Relaxed structures from a DFT study of an O vacancy holding one H in amorphous Ga-Zn oxide (Ga:Zn = 5:1)

They can include metastable forms and reference structures, such as a clean host or a free molecule. Learned potentials proposed many of the starting structures, and made any amorphous part.

A periodic cell (Ga60HO101Zn12, charge +1), relaxed in r2SCAN:
174
Lattice="12.78 0 0 0 12.78 0 0 0 12.78" pbc="T T T"
Zn 9.399 3.882 0.125
O 12.109 5.393 0.195
Ga 9.974 8.704 0.234
Ga 0.99 6.174 0.288
O 1.776 4.517 0.455
O 6.769 5.213 0.467
Ga 7.204 9.261 0.64
O 10.798 10.407 0.594
O 4.963 2.215 0.773
O 8.232 2.398 0.781
O 10.943 2.714 0.791
Ga 0.033 3.502 0.763
O 8.375 7.825 0.802
O 0.705 9.53 0.891
O 2.258 12.617 0.934
Zn 4.891 4.266 1.265
Ga 8.083 12.37 1.341
Ga 0.531 0.2 1.367
Ga 7.979 6.171 1.438
O 9.558 5.292 1.452
Zn 3.845 0.749 1.647
Ga 6.601 2.177 1.607
Ga 4.578 7.486 1.576
O 11.018 8.213 1.764
O 7.826 10.61 1.807
O 0.637 1.982 1.935
O 1.257 6.772 2.015
O 6.112 8.381 2.049
O 9.564 0.294 2.187
Ga 9.716 2.171 2.184
Zn 10.877 6.388 2.216
Ga 1.503 8.612 2.228
Ga 11.725 9.969 2.219
O 6.76 0.489 2.278
O 4.306 5.844 2.25
O 3.341 8.734 2.263
O 12.595 4.367 2.605
O 12.371 11.938 2.568
O 6.086 3.486 2.804
O 4.454 12.073 2.932
Ga 1.298 5.347 3.205
O 7.309 6.216 3.168
O 3.772 1.987 3.276
Ga 12.566 2.663 3.43
O 8.774 3.358 3.373
O 0.29 9.211 3.452
Ga 8.568 10.419 3.473
O 10.371 10.628 3.466
Ga 10.845 12.511 3.521
O 10.984 1.818 3.68
Ga 6.726 7.931 3.798
Ga 7.173 4.548 3.894
Ga 5.971 12.66 3.916
O 2.638 4.428 4.068
O 8.422 8.695 4.06
Ga 3.817 8.952 4.071
Zn 4.171 5.712 4.199
O 10.55 6.524 4.207
Ga 3.288 11.958 4.336
Ga 5.047 2.754 4.394
O 7.483 11.613 4.426
Ga 2.418 2.069 4.465
O 5.516 9.337 4.547
O 2.655 10.258 4.641
O 1.823 0.298 4.654
O 3.241 7.338 4.726
O 6.437 1.563 4.781
O 0.819 2.835 4.94
O 0.601 5.727 4.927
Ga 9.476 3.529 5.025
O 5.471 4.474 5.022
Ga 9.816 8.001 5.059
Ga 0.907 9.738 5.085
Ga 11.628 5.608 5.305
H 11.026 4.031 5.379
O 10.432 12.449 5.373
O 8.172 4.777 5.513
O 6.311 7.225 5.511
O 4.637 12.498 5.488
Ga 1.74 4.458 5.817
O 3.629 2.418 5.927
O 11.237 8.859 5.868
O 0.11 11.147 5.86
O 9.111 2.177 6.172
O 1.141 8.295 6.244
Ga 7.615 11.399 6.241
Ga 0.851 12.745 6.281
Ga 7.299 1.64 6.44
Ga 5.667 8.835 6.425
Zn 10.956 10.791 6.382
Ga 7.484 6.197 6.501
Ga 10.491 0.991 6.594
Ga 2.707 7.25 6.585
O 8.941 7.38 6.608
O 8.986 10.248 6.565
O 3.119 5.43 6.711
Ga 3.996 0.817 6.843
O 12.358 1.236 6.902
Zn 4.962 4.437 6.991
O 11.734 6.186 7.048
O 6.14 10.563 6.977
Ga 12.32 7.957 7.063
O 4.001 8.481 7.139
O 7.316 0.046 7.307
O 6.181 2.716 7.332
O 2.334 0.005 7.361
O 1.077 4.023 7.492
Ga 8.507 8.865 7.68
O 6.306 5.7 7.843
O 6.775 8.349 8.005
Ga 12.777 2.542 8.21
O 9.88 0.826 8.315
O 11.756 11.328 8.266
O 11.161 3.505 8.425
O 4.62 0.288 8.491
Ga 5.813 11.614 8.49
Ga 11.173 5.322 8.584
O 2.09 7.464 8.63
Ga 2.561 3.835 8.73
O 1.865 10.286 8.713
O 4.393 3.784 8.829
O 12.133 8.503 8.78
Ga 3.299 9.037 8.785
O 9.644 6.285 9.046
Ga 5.95 7.084 9.031
Ga 2.905 11.949 8.995
O 1.6 2.268 9.093
Ga 6.143 2.992 9.138
Ga 0.101 10.171 9.12
Zn 9.56 2.56 9.224
O 4.304 10.642 9.245
O 7.953 3.709 9.295
O 9.21 9.364 9.264
Ga 11.047 12.642 9.314
Zn 10.49 8.053 9.764
Ga 1.256 6.52 9.924
O 4.562 7.991 9.876
O 12.199 1.129 9.987
Ga 8.391 5.317 10.026
O 12.254 5.883 9.997
O 7.016 11.389 9.961
O 2.156 4.931 10.207
O 6.836 6.297 10.495
Ga 8.668 10.629 10.497
O 2.019 12.535 10.508
Ga 1.335 1.474 10.748
O 6.306 2.005 10.656
O 10.218 11.703 10.704
O 12.737 10.23 11.004
O 9.736 1.985 11.091
O 9.631 4.944 11.346
O 2.881 2.283 11.48
Ga 4.519 8.92 11.492
Zn 7.939 1.575 11.602
Zn 4.69 1.681 11.641
Ga 11.132 5.969 11.556
O 10.793 7.759 11.627
Ga 6.179 11.672 11.631
Ga 2.783 4.062 11.742
O 1.291 7.345 11.663
O 2.913 9.786 11.692
Ga 11.398 1.682 11.796
O 0.202 2.655 11.862
Ga 5.725 5.896 11.933
Ga 1.187 9.22 11.963
O 8.558 9.706 12.043
Ga 11.507 11.287 11.993
O 4.665 12.534 11.966
O 4.481 4.592 12.077
Zn 2.898 11.77 12.1
O 5.855 9.928 12.271
O 7.658 12.546 12.358
O 4.738 7.39 12.524
O 12.171 0.113 12.597

A periodic cell (Ga60HO101Zn12, charge +1), relaxed in HSE06:
174
Lattice="12.78 0 0 0 12.78 0 0 0 12.78" pbc="T T T"
Zn 9.42 3.878 0.132
O 12.11 5.377 0.175
Ga 9.967 8.697 0.239
Ga 0.978 6.163 0.282
O 1.766 4.509 0.45
O 6.754 5.227 0.459
Ga 7.199 9.267 0.649
O 10.803 10.386 0.59
O 4.96 2.216 0.77
O 8.227 2.4 0.792
O 10.937 2.707 0.816
Ga 0.028 3.486 0.769
O 8.366 7.831 0.814
O 0.703 9.514 0.884
O 2.249 12.618 0.938
Zn 4.901 4.277 1.264
Ga 0.526 0.186 1.391
Ga 7.962 6.174 1.431
Ga 8.078 12.375 1.353
O 9.54 5.3 1.452
Ga 6.595 2.173 1.605
Ga 4.578 7.491 1.568
Zn 3.839 0.751 1.653
O 11.007 8.215 1.772
O 7.821 10.615 1.814
O 0.633 1.968 1.948
O 1.258 6.764 2.001
O 6.105 8.386 2.057
O 9.551 0.297 2.208
Ga 9.712 2.169 2.2
O 4.319 5.857 2.248
Zn 10.828 6.406 2.245
Ga 1.499 8.602 2.22
O 3.335 8.736 2.243
Ga 11.715 9.967 2.225
O 6.757 0.492 2.285
O 12.601 4.351 2.597
O 12.371 11.926 2.596
O 6.092 3.479 2.802
O 4.457 12.081 2.938
Ga 1.293 5.337 3.182
O 7.302 6.216 3.162
O 3.771 1.986 3.287
Ga 12.569 2.657 3.434
O 8.78 3.363 3.384
O 0.295 9.211 3.444
Ga 8.562 10.415 3.476
O 10.359 10.633 3.462
Ga 10.841 12.51 3.527
O 10.991 1.812 3.683
Ga 6.73 7.933 3.797
Ga 7.17 4.55 3.889
Ga 5.975 12.658 3.919
O 2.644 4.441 4.038
Ga 3.83 8.979 4.036
O 8.423 8.695 4.07
Zn 4.173 5.725 4.197
O 10.544 6.527 4.233
Ga 3.291 11.964 4.335
Ga 5.053 2.751 4.391
O 7.479 11.606 4.431
Ga 2.425 2.063 4.479
O 5.52 9.341 4.546
O 2.657 10.267 4.615
O 1.831 0.298 4.669
O 3.255 7.374 4.697
O 6.432 1.556 4.788
O 0.837 2.854 4.93
O 0.604 5.725 4.905
Ga 9.467 3.546 5.035
O 5.476 4.468 5.011
Ga 9.806 8.001 5.082
Ga 0.918 9.742 5.071
Ga 11.642 5.617 5.306
H 11.034 4.033 5.381
O 10.446 12.446 5.383
O 8.166 4.79 5.507
O 6.309 7.236 5.507
O 4.638 12.488 5.487
Ga 1.787 4.495 5.779
O 3.643 2.405 5.926
O 11.231 8.853 5.877
O 0.127 11.137 5.872
O 9.122 2.181 6.168
O 1.142 8.297 6.231
Ga 7.619 11.401 6.245
Ga 0.858 12.735 6.285
Ga 7.309 1.641 6.436
Ga 5.659 8.844 6.417
Zn 10.96 10.786 6.388
Ga 7.469 6.202 6.497
Ga 2.724 7.28 6.543
Ga 10.492 0.99 6.594
O 3.158 5.478 6.638
O 8.927 7.379 6.621
O 8.979 10.241 6.573
Ga 3.999 0.8 6.837
O 12.367 1.25 6.87
Zn 4.962 4.439 6.987
O 11.752 6.191 7.046
O 6.151 10.564 6.988
Ga 12.331 7.965 7.062
O 3.995 8.503 7.133
O 7.352 0.052 7.297
O 6.211 2.727 7.333
O 2.334 0.012 7.369
O 1.159 4.046 7.456
Ga 8.49 8.866 7.684
O 6.299 5.708 7.84
O 6.762 8.345 7.994
Ga 0.028 2.632 8.059
O 9.921 0.848 8.324
O 11.755 11.329 8.268
O 11.196 3.526 8.4
O 4.628 0.267 8.475
Ga 5.803 11.588 8.505
Ga 11.178 5.341 8.584
O 2.087 7.47 8.634
O 1.861 10.287 8.716
Ga 2.568 3.786 8.774
O 4.389 3.752 8.808
O 12.125 8.519 8.771
Ga 3.289 9.03 8.783
Ga 5.95 7.087 9.031
Ga 2.905 11.941 8.993
O 1.509 2.279 9.081
Ga 6.163 2.989 9.133
O 9.65 6.279 9.055
Ga 0.101 10.176 9.125
Zn 9.598 2.571 9.248
O 4.293 10.633 9.245
O 7.97 3.709 9.301
O 9.18 9.343 9.275
Ga 11.04 12.622 9.331
Zn 10.49 8.059 9.766
Ga 1.268 6.517 9.926
O 4.565 7.997 9.874
Ga 8.393 5.316 10.032
O 12.259 5.895 9.992
O 7.007 11.381 9.973
O 12.189 1.006 10.124
O 2.157 4.926 10.206
O 6.827 6.285 10.486
Ga 8.653 10.61 10.506
O 2.042 12.546 10.501
Ga 1.29 1.459 10.729
O 6.306 2.021 10.657
O 10.204 11.668 10.705
O 12.741 10.232 11.007
O 9.741 1.997 11.114
O 2.872 2.297 11.393
O 9.629 4.949 11.351
Ga 4.517 8.925 11.489
Zn 7.938 1.577 11.611
Zn 4.678 1.681 11.633
Ga 11.132 5.968 11.551
O 10.776 7.75 11.63
Ga 6.179 11.673 11.646
Ga 2.775 4.056 11.748
O 1.287 7.338 11.664
O 2.91 9.782 11.694
Ga 11.394 1.642 11.829
O 0.195 2.623 11.89
Ga 5.712 5.899 11.925
Ga 1.187 9.213 11.962
Ga 11.502 11.281 11.996
O 4.668 12.536 11.967
O 4.463 4.607 12.08
O 8.547 9.701 12.056
Zn 2.898 11.777 12.101
O 5.853 9.928 12.272
O 7.65 12.549 12.373
O 4.746 7.399 12.519
O 12.125 0.085 12.675

A periodic cell (Ga60O102Zn12), relaxed in r2SCAN:
174
Lattice="12.78 0 0 0 12.78 0 0 0 12.78" pbc="T T T"
O 12.086 0.107 0.031
Zn 9.43 3.871 0.145
O 12.108 5.388 0.203
Ga 0.982 6.156 0.29
Ga 9.977 8.685 0.255
O 1.785 4.503 0.52
O 6.776 5.221 0.462
Ga 7.194 9.247 0.64
O 10.777 10.386 0.617
O 4.96 2.22 0.727
O 8.222 2.389 0.777
O 8.377 7.816 0.823
O 10.937 2.708 0.865
Ga 0.055 3.442 0.919
O 0.698 9.545 0.903
O 2.213 12.688 0.943
Zn 4.892 4.284 1.278
Ga 8.046 12.351 1.337
Ga 7.995 6.156 1.45
Ga 0.513 0.267 1.527
O 9.569 5.273 1.49
Zn 3.899 0.695 1.589
Ga 6.586 2.182 1.591
Ga 4.567 7.499 1.567
O 11.036 8.185 1.767
O 7.79 10.595 1.819
O 1.307 6.791 1.991
O 6.11 8.371 2.051
O 9.527 0.238 2.182
O 0.605 2.03 2.206
Ga 9.685 2.116 2.216
Ga 1.513 8.625 2.23
O 3.352 8.793 2.206
Ga 11.72 9.954 2.238
O 6.722 0.487 2.261
O 4.314 5.867 2.256
Zn 10.923 6.349 2.253
O 12.594 4.447 2.644
O 12.386 11.887 2.651
O 6.058 3.485 2.782
O 4.463 12.02 2.905
O 3.819 1.918 3.222
Ga 1.359 5.376 3.192
O 7.307 6.196 3.171
O 8.713 3.286 3.394
O 0.292 9.188 3.464
Ga 8.556 10.408 3.477
O 10.358 10.608 3.489
Ga 10.838 12.495 3.546
O 10.959 1.691 3.645
Ga 12.352 2.875 3.732
Ga 6.74 7.914 3.796
Ga 7.181 4.512 3.889
Ga 5.96 12.654 3.909
O 2.7 4.384 3.97
Ga 3.852 9.025 4.005
O 8.429 8.685 4.08
Zn 4.204 5.731 4.22
O 10.654 6.592 4.232
Ga 2.37 2.098 4.267
Ga 3.274 11.989 4.293
Ga 5.022 2.747 4.389
O 7.482 11.621 4.425
O 5.547 9.352 4.533
O 1.813 0.32 4.597
O 3.26 7.404 4.633
O 2.654 10.286 4.604
O 6.417 1.554 4.781
O 0.761 5.799 4.936
O 0.909 2.87 5.018
Ga 9.482 3.527 5.033
O 5.501 4.46 5.011
O 11.249 3.887 5.149
Ga 9.851 8.01 5.077
Ga 0.91 9.775 5.075
Ga 11.761 5.626 5.287
O 10.404 12.435 5.418
O 8.184 4.791 5.505
O 6.298 7.223 5.511
O 4.621 12.493 5.462
O 3.619 2.427 5.838
Ga 1.871 4.451 5.771
O 11.244 8.894 5.922
O 0.119 11.178 5.868
Ga 0.853 0.015 6.227
O 9.073 2.169 6.187
O 1.165 8.349 6.25
Ga 7.62 11.408 6.24
Ga 7.285 1.64 6.435
Ga 5.665 8.847 6.41
Zn 10.96 10.81 6.422
O 3.249 5.501 6.542
Ga 7.488 6.196 6.488
Ga 2.723 7.285 6.475
Ga 10.466 1.012 6.606
O 8.938 7.388 6.613
O 8.978 10.255 6.588
Ga 3.974 0.844 6.788
O 12.347 1.276 6.853
Zn 4.971 4.446 6.99
O 6.132 10.576 6.961
O 11.8 6.221 7.051
Ga 12.357 7.99 7.089
O 3.99 8.503 7.111
O 7.31 0.048 7.32
O 2.316 0.052 7.336
O 6.18 2.729 7.333
O 1.228 4.119 7.489
Ga 8.499 8.865 7.687
O 6.319 5.703 7.848
Ga 0.035 2.721 7.953
O 6.76 8.361 8
O 11.741 11.35 8.292
O 4.602 0.304 8.444
O 9.926 0.876 8.359
O 11.2 3.548 8.423
Ga 5.805 11.632 8.47
Ga 11.177 5.372 8.563
O 2.085 7.464 8.625
O 1.853 10.307 8.703
O 4.386 3.768 8.827
O 12.142 8.534 8.809
Ga 3.278 9.038 8.761
Ga 2.563 3.749 8.862
Ga 5.945 7.093 9.026
Ga 2.901 11.968 8.963
O 1.426 2.282 9.087
Ga 6.16 2.985 9.137
O 9.641 6.301 9.051
Ga 0.097 10.208 9.152
O 4.292 10.656 9.219
Zn 9.616 2.595 9.281
O 7.967 3.71 9.324
O 9.182 9.362 9.283
Ga 11.031 12.637 9.373
Zn 10.491 8.078 9.776
Ga 1.261 6.525 9.925
O 4.552 8.008 9.863
Ga 8.394 5.33 10.04
O 12.253 5.901 9.996
O 6.985 11.391 9.967
O 12.178 0.948 10.262
O 2.143 4.933 10.259
O 6.826 6.305 10.494
Ga 8.637 10.625 10.522
O 2.05 12.561 10.49
O 6.304 1.973 10.64
Ga 1.253 1.459 10.748
O 10.185 11.686 10.749
O 12.734 10.276 11.037
O 9.748 2.037 11.156
O 2.879 2.323 11.319
O 9.62 4.972 11.374
Ga 4.496 8.93 11.485
Zn 7.941 1.578 11.612
Zn 4.665 1.679 11.609
Ga 11.142 5.973 11.565
O 10.796 7.765 11.631
Ga 6.141 11.677 11.635
O 1.287 7.346 11.671
O 2.892 9.801 11.693
Ga 2.768 4.057 11.798
Ga 11.392 1.654 11.924
Ga 5.722 5.903 11.939
O 0.232 2.6 12.007
Ga 1.167 9.221 11.976
O 4.633 12.539 12.031
O 4.47 4.606 12.095
O 8.535 9.683 12.056
Ga 11.495 11.324 12.053
Zn 2.839 11.791 12.115
O 5.836 9.928 12.272
O 7.631 12.538 12.352
O 4.731 7.399 12.513

A periodic cell (Ga60HO101Zn12, net moment 1 μB), relaxed in r2SCAN:
174
Lattice="12.78 0 0 0 12.78 0 0 0 12.78" pbc="T T T"
O 12.135 0.085 0.047
Zn 9.457 3.863 0.159
O 12.132 5.444 0.164
Ga 1.019 6.228 0.282
Ga 9.965 8.711 0.258
O 1.794 4.566 0.422
O 6.792 5.223 0.463
O 10.781 10.404 0.622
O 4.994 2.236 0.745
Ga 7.197 9.261 0.668
Ga 12.77 3.645 0.754
O 8.377 7.818 0.832
O 8.265 2.424 0.877
O 10.988 2.72 0.925
O 0.7 9.543 0.886
O 2.279 12.594 0.977
Zn 4.918 4.282 1.273
Ga 8.066 12.372 1.393
Ga 0.574 0.145 1.524
Zn 4.065 0.549 1.544
O 9.583 5.29 1.49
Ga 7.99 6.154 1.472
Ga 6.602 2.202 1.636
Ga 4.574 7.524 1.562
O 11.014 8.223 1.788
O 7.813 10.605 1.847
O 1.283 6.809 2.008
O 6.119 8.379 2.069
O 4.332 5.88 2.213
Ga 1.512 8.648 2.232
O 3.352 8.8 2.219
O 9.516 0.301 2.254
O 6.704 0.493 2.277
O 0.823 1.858 2.325
Ga 9.687 2.198 2.337
Zn 10.826 6.429 2.312
Ga 11.702 9.974 2.265
O 12.701 4.361 2.528
O 12.37 11.862 2.661
O 6.076 3.5 2.805
O 4.521 11.957 2.964
O 3.865 1.829 3.244
Ga 1.349 5.393 3.219
O 7.325 6.192 3.203
O 0.301 9.216 3.469
Ga 8.546 10.4 3.522
O 10.344 10.624 3.509
Ga 12.443 2.815 3.599
O 8.842 3.413 3.568
Ga 10.829 12.502 3.568
O 11.024 1.692 3.669
Ga 2.151 1.895 3.733
Ga 6.74 7.908 3.818
O 2.726 4.383 3.883
Ga 7.168 4.5 3.943
Ga 3.851 8.991 4.026
Ga 5.974 12.696 3.958
O 8.441 8.665 4.099
Zn 4.202 5.728 4.171
O 10.664 6.523 4.275
Ga 3.334 11.947 4.355
O 1.829 0.217 4.546
Ga 4.915 2.758 4.465
O 5.541 9.37 4.539
O 7.489 11.639 4.453
O 3.239 7.368 4.626
O 2.682 10.254 4.666
O 6.403 1.61 4.798
H 11.557 3.83 4.767
O 0.998 2.734 4.907
O 5.456 4.481 5
O 0.697 5.618 4.955
Ga 9.841 7.95 5.113
Ga 0.923 9.773 5.095
Ga 9.518 3.795 5.286
Ga 11.683 5.416 5.327
O 10.397 12.442 5.436
O 6.258 7.254 5.527
O 4.632 12.553 5.516
O 8.002 4.801 5.628
Ga 1.986 4.237 5.7
O 11.223 8.87 5.92
O 0.125 11.175 5.891
O 3.683 2.579 5.993
Ga 0.861 0.04 6.178
O 9.117 2.23 6.203
O 1.152 8.297 6.216
Ga 7.631 11.442 6.27
Ga 7.314 1.694 6.429
Ga 5.642 8.879 6.419
Zn 10.96 10.799 6.416
Ga 2.711 7.226 6.478
Ga 10.458 1.023 6.619
O 3.212 5.445 6.561
Ga 7.4 6.25 6.563
O 8.907 7.387 6.649
O 8.976 10.27 6.604
Ga 3.95 0.934 6.812
O 12.342 1.288 6.838
Zn 4.945 4.383 6.989
O 11.801 6.157 7.047
Ga 12.347 7.931 7.048
O 6.146 10.596 6.992
O 3.967 8.494 7.096
O 2.297 0.098 7.325
O 7.327 0.095 7.323
O 6.244 2.771 7.375
O 1.232 4.017 7.415
Ga 8.479 8.889 7.698
O 6.234 5.71 7.895
Ga 0.045 2.679 7.997
O 6.746 8.351 7.998
O 11.712 11.339 8.298
O 9.939 0.892 8.386
O 4.582 0.329 8.459
O 11.213 3.53 8.452
Ga 5.789 11.666 8.484
Ga 11.165 5.357 8.574
O 2.078 7.474 8.608
Ga 3.265 9.05 8.739
O 1.843 10.322 8.68
Ga 2.568 3.761 8.787
O 12.133 8.518 8.767
O 4.388 3.727 8.877
Ga 2.891 11.989 8.937
O 1.439 2.296 9.134
O 9.649 6.308 9.082
Ga 5.912 7.106 9.051
Ga 0.087 10.19 9.116
Ga 6.168 2.988 9.174
O 4.278 10.672 9.205
Zn 9.615 2.598 9.321
O 9.157 9.375 9.302
O 7.974 3.72 9.394
Ga 11.038 12.634 9.384
Zn 10.492 8.102 9.758
Ga 1.259 6.533 9.906
O 4.531 8.036 9.867
O 12.254 5.908 9.995
O 6.969 11.426 9.999
Ga 8.392 5.354 10.075
O 2.155 4.942 10.196
O 12.189 0.929 10.296
O 6.841 6.354 10.514
Ga 8.627 10.644 10.539
O 2.078 12.568 10.494
O 6.319 1.954 10.669
Ga 1.276 1.459 10.772
O 10.18 11.701 10.768
O 12.735 10.277 11.01
O 9.761 2.063 11.22
O 2.872 2.313 11.401
O 9.628 4.991 11.403
Ga 11.13 6.02 11.543
Ga 4.511 8.954 11.484
Zn 4.675 1.713 11.638
O 1.3 7.379 11.642
O 10.797 7.809 11.627
Zn 7.952 1.595 11.659
Ga 2.802 4.087 11.733
O 2.905 9.817 11.686
Ga 6.161 11.71 11.686
Ga 5.738 5.923 11.95
Ga 11.402 1.627 11.967
O 0.219 2.606 12.015
Ga 1.179 9.248 11.958
Ga 11.508 11.314 12.045
O 4.504 4.607 12.063
O 8.525 9.705 12.076
Zn 2.867 11.787 12.097
O 4.66 12.568 12.164
O 5.838 9.953 12.296
O 7.656 12.563 12.402
O 4.746 7.422 12.51

A periodic cell (Ga60HO101Zn12, net moment 1 μB), relaxed in HSE06:
174
Lattice="12.78 0 0 0 12.78 0 0 0 12.78" pbc="T T T"
O 12.13 0.084 0.059
O 12.126 5.455 0.138
Zn 9.452 3.887 0.19
Ga 9.963 8.722 0.249
Ga 1.009 6.24 0.275
O 1.779 4.582 0.382
O 6.785 5.24 0.46
O 10.799 10.4 0.606
Ga 12.749 3.677 0.709
Ga 7.195 9.27 0.672
O 4.998 2.228 0.756
O 8.372 7.832 0.832
O 8.259 2.427 0.875
O 10.979 2.729 0.915
O 0.709 9.527 0.882
O 2.279 12.589 0.975
Zn 4.928 4.284 1.274
Ga 8.063 12.373 1.392
Ga 0.579 0.135 1.528
O 9.562 5.319 1.505
Ga 7.968 6.175 1.472
Zn 4.034 0.58 1.569
Ga 6.603 2.196 1.646
Ga 4.579 7.522 1.562
O 11.006 8.241 1.78
O 7.81 10.61 1.848
O 1.272 6.804 2.003
O 6.117 8.382 2.074
O 9.515 0.298 2.245
O 4.335 5.883 2.211
Ga 1.507 8.639 2.231
O 3.346 8.78 2.227
O 6.716 0.494 2.288
Ga 9.686 2.188 2.329
Zn 10.765 6.478 2.348
Ga 11.699 9.981 2.26
O 0.842 1.808 2.369
O 12.724 4.325 2.489
O 12.369 11.852 2.658
O 6.083 3.498 2.805
O 4.517 11.985 2.975
Ga 1.321 5.382 3.203
O 7.308 6.198 3.201
O 3.848 1.855 3.264
O 0.305 9.221 3.464
Ga 8.545 10.401 3.518
O 10.336 10.631 3.494
O 11.024 1.681 3.648
Ga 12.447 2.795 3.565
O 8.839 3.405 3.554
Ga 10.829 12.501 3.559
Ga 2.146 1.887 3.785
Ga 6.739 7.916 3.823
O 2.699 4.409 3.899
Ga 7.163 4.504 3.936
Ga 3.849 8.985 4.026
Ga 5.981 12.693 3.962
O 8.436 8.673 4.108
Zn 4.188 5.717 4.165
O 10.629 6.544 4.298
Ga 3.343 11.942 4.37
Ga 4.92 2.744 4.488
O 5.533 9.363 4.546
O 7.487 11.628 4.456
O 1.849 0.217 4.598
O 3.253 7.37 4.64
H 11.482 3.849 4.657
O 2.683 10.252 4.653
O 6.407 1.6 4.803
O 0.973 2.761 4.905
O 0.641 5.609 4.93
O 5.453 4.473 4.996
Ga 9.82 7.968 5.145
Ga 0.93 9.766 5.09
Ga 9.519 3.782 5.26
Ga 11.636 5.419 5.331
O 10.423 12.441 5.433
O 6.271 7.266 5.532
O 4.646 12.532 5.524
O 8.018 4.81 5.606
Ga 1.933 4.283 5.692
O 11.218 8.87 5.931
O 0.145 11.157 5.91
O 3.71 2.544 6.007
Ga 0.871 0.017 6.214
O 9.136 2.227 6.188
O 1.151 8.288 6.209
Ga 7.634 11.438 6.269
Ga 7.33 1.691 6.427
Ga 5.64 8.878 6.422
Zn 10.967 10.798 6.425
Ga 2.72 7.235 6.481
Ga 10.472 1.02 6.613
O 3.185 5.449 6.56
Ga 7.396 6.241 6.555
O 8.971 10.261 6.608
O 8.892 7.39 6.67
Ga 3.963 0.905 6.819
O 12.357 1.281 6.844
Zn 4.935 4.369 6.983
O 11.798 6.164 7.047
Ga 12.35 7.934 7.045
O 6.161 10.589 7.003
O 3.968 8.5 7.102
O 2.311 0.084 7.35
O 7.359 0.096 7.307
O 6.278 2.777 7.376
O 1.233 4.01 7.412
Ga 8.457 8.894 7.708
O 6.226 5.716 7.883
Ga 0.047 2.68 7.989
O 6.732 8.355 8.009
O 11.724 11.344 8.306
O 9.964 0.899 8.377
O 4.601 0.3 8.457
O 11.226 3.537 8.451
Ga 5.79 11.636 8.499
Ga 11.179 5.359 8.573
O 2.079 7.481 8.614
Ga 3.267 9.044 8.746
O 1.851 10.318 8.7
Ga 2.57 3.756 8.778
O 12.134 8.53 8.757
O 4.387 3.708 8.859
Ga 5.913 7.1 9.05
Ga 2.902 11.978 8.952
O 1.429 2.308 9.135
O 9.667 6.296 9.1
Ga 0.094 10.193 9.119
Ga 6.181 2.992 9.167
O 4.281 10.656 9.215
Zn 9.63 2.601 9.322
O 9.146 9.37 9.305
O 7.985 3.725 9.39
Ga 11.043 12.637 9.386
Zn 10.495 8.107 9.747
Ga 1.268 6.533 9.908
O 4.535 8.028 9.872
O 12.262 5.915 9.992
O 6.978 11.419 10.003
Ga 8.398 5.35 10.081
O 2.171 4.947 10.178
O 12.201 0.904 10.314
O 6.835 6.335 10.506
Ga 8.634 10.64 10.541
O 2.094 12.577 10.496
O 6.325 1.982 10.672
Ga 1.283 1.461 10.765
O 10.189 11.69 10.758
O 12.746 10.281 11.011
O 9.771 2.036 11.207
O 2.875 2.325 11.388
O 9.625 4.989 11.413
Ga 11.12 6.027 11.525
Ga 4.515 8.952 11.483
Zn 4.68 1.714 11.643
O 1.298 7.384 11.637
O 10.777 7.807 11.62
Zn 7.957 1.597 11.663
Ga 2.806 4.094 11.718
O 2.914 9.813 11.694
Ga 6.17 11.705 11.686
Ga 5.733 5.925 11.945
Ga 11.404 1.619 11.969
O 0.217 2.594 12.016
Ga 1.188 9.251 11.956
Ga 11.518 11.321 12.038
O 4.5 4.615 12.067
O 8.526 9.716 12.082
Zn 2.885 11.79 12.098
O 4.673 12.567 12.134
O 5.845 9.95 12.289
O 7.653 12.563 12.406
O 4.756 7.427 12.513
